Relaxed structures: Fddd TiSi2(001) on P-3m1 La2O2Se(0001)

3 cells of TiSi2(001) on 4 of La2O2Se(0001), with [310] along [11-20]; the film is strained by −0.9% and −1.5% in the plane and +0.9% along its normal. The learned potential PET-MAD placed the film on the substrate, for up to three pairs of terminations. DFT then relaxed up to 6 Å on each side of the interface, with the rest of the substrate held and the rest of the film rigid, and the same atoms of each slab alone.

The interface (24 La, 24 O, 12 Se, 36 Si and 18 Ti atoms), relaxed in r2SCAN+rVV10:
114
Lattice="8.148 0 0 -4.074 7.0564 0 0 0 46.08" pbc="T T F"
O -0.002 2.351 6.783
O 4.072 2.351 6.783
O -2.039 5.879 6.783
O 2.035 5.879 6.783
La 2.034 1.176 7.327
La 6.108 1.176 7.327
La -0.003 4.704 7.327
La 4.071 4.704 7.327
Se -0.001 0.003 9.408
Se 4.073 0.003 9.408
Se -2.038 3.531 9.408
Se 2.036 3.531 9.408
La 0 2.352 11.481
La 4.074 2.352 11.481
La -2.037 5.88 11.481
La 2.037 5.88 11.481
O 2.037 1.176 12.111
O 6.111 1.176 12.111
O 0 4.704 12.111
O 4.074 4.704 12.111
O 0 2.352 13.881
O 4.074 2.352 13.881
O -2.037 5.88 13.881
O 2.037 5.88 13.881
La 2.037 1.176 14.512
La 6.111 1.176 14.512
La 0 4.704 14.512
La 4.074 4.704 14.512
Se 0 0 16.573
Se 4.074 0 16.573
Se -2.037 3.528 16.573
Se 2.037 3.528 16.573
La 0 2.352 18.634
La 4.074 2.352 18.634
La -2.037 5.88 18.634
La 2.037 5.88 18.634
O 2.037 1.176 19.264
O 6.111 1.176 19.264
O 0 4.704 19.264
O 4.074 4.704 19.264
O 0 2.352 21.034
O 4.074 2.352 21.034
O -2.037 5.88 21.034
O 2.037 5.88 21.034
La 2.036 1.174 21.66
La 6.115 1.184 21.67
La -0.012 4.7 21.658
La 4.074 4.716 21.666
Se 0.048 0.039 23.722
Se 6.072 3.554 23.657
Se -0.021 7.037 23.75
Se 2.026 3.504 23.781
La 2.11 5.9 25.611
La 4.006 2.253 25.79
La -0.18 2.69 25.915
La -2.037 5.948 25.942
O 6.186 1.097 26.346
O 1.534 1.162 26.522
O 0.196 5.088 26.621
O 5.499 3.793 26.66
Si 6.11 0.812 28.048
Ti 1.329 1.166 28.45
Ti 0.795 5.655 28.495
Si 3.66 5.898 28.493
Si 2.556 3.537 28.569
Ti 5.17 3.612 28.558
Si 3.863 1.196 28.724
Si -1.771 5.958 28.944
Si -0.716 2.568 29.001
Ti 7.231 0.103 30.728
Si 1.763 4.654 30.709
Si 4.548 0.015 30.773
Ti 3.199 2.403 30.835
Ti -0.894 4.652 30.824
Si 4.51 4.833 30.753
Si 1.767 0.086 30.884
Si 5.822 2.339 30.9
Si 0.594 2.38 30.902
Si -2.29 4.708 32.939
Ti 3.157 4.74 32.917
Si 0.492 4.782 32.949
Si 1.794 7.049 32.934
Ti 3.188 0.032 32.957
Si 0.451 0.063 32.962
Si 1.844 2.343 33.01
Ti -0.885 2.389 32.975
Si 4.546 2.433 32.994
Si -0.235 1.167 35.085
Si 2.514 1.249 35.086
Ti 5.213 1.208 35.086
Si 3.839 3.52 35.085
Si -1.56 3.601 35.086
Ti 1.139 3.561 35.086
Ti -2.935 5.913 35.086
Si -0.235 5.872 35.085
Si 2.514 5.953 35.086
Ti 1.139 1.21 37.218
Si 3.83 1.19 37.212
Si 6.599 1.231 37.211
Si -0.244 3.543 37.212
Si 2.525 3.583 37.211
Ti 5.213 3.562 37.218
Si -1.549 5.935 37.211
Ti 1.139 5.915 37.218
Si 3.83 5.895 37.212
Si 4.505 0.108 39.32
Si 5.925 2.31 39.316
Si 0.431 2.461 39.32
Si 1.851 4.662 39.316
Si 4.505 4.813 39.32
Si -2.223 7.015 39.316
Ti 7.251 0.031 39.371
Ti 3.177 2.383 39.371
Ti -0.897 4.736 39.371

The strained slab of Fddd TiSi2(001) alone (36 Si and 18 Ti atoms), relaxed in r2SCAN+rVV10:
54
Lattice="8.148 0 0 -4.074 7.0564 0 0 0 24" pbc="T T F"
Ti 1.121 1.23 6.625
Ti 5.196 3.583 6.625
Ti 1.121 5.933 6.624
Si 3.866 1.16 6.688
Si 6.524 1.297 6.685
Si -0.205 3.512 6.688
Si 2.452 3.651 6.686
Si 3.866 5.868 6.685
Si -1.625 6.003 6.686
Si 1.777 0.024 8.806
Si 4.542 0.084 8.806
Ti 7.233 0.054 8.788
Si 0.468 2.436 8.806
Ti 3.159 2.406 8.788
Si 5.851 2.375 8.805
Si 1.777 4.728 8.806
Ti -0.915 4.758 8.787
Si 4.541 4.789 8.805
Si 5.862 0.014 10.94
Si 0.457 0.092 10.939
Ti 3.159 0.053 10.94
Ti -0.915 2.405 10.94
Si 1.788 2.367 10.94
Si 4.531 2.444 10.939
Si -2.286 4.718 10.939
Si 0.456 4.796 10.939
Ti 3.159 4.758 10.94
Si -0.252 1.188 13.056
Ti 5.196 1.229 13.056
Si 2.496 1.269 13.057
Si 3.822 3.54 13.056
Si -1.578 3.621 13.057
Ti 1.122 3.581 13.056
Ti -2.952 5.933 13.056
Si -0.252 5.892 13.056
Si 2.496 5.973 13.057
Ti 1.122 1.231 15.188
Si 3.812 1.211 15.182
Si 6.582 1.251 15.181
Si -0.262 3.563 15.182
Si 2.508 3.603 15.181
Ti 5.196 3.583 15.188
Ti 1.122 5.935 15.188
Si 3.812 5.915 15.182
Si -1.566 5.956 15.181
Si 4.488 0.129 17.291
Ti 7.234 0.052 17.342
Si 5.908 2.331 17.286
Ti 3.16 2.404 17.342
Si 0.414 2.481 17.291
Si 1.834 4.683 17.286
Ti -0.914 4.756 17.342
Si 4.488 4.833 17.291
Si -2.24 7.035 17.286
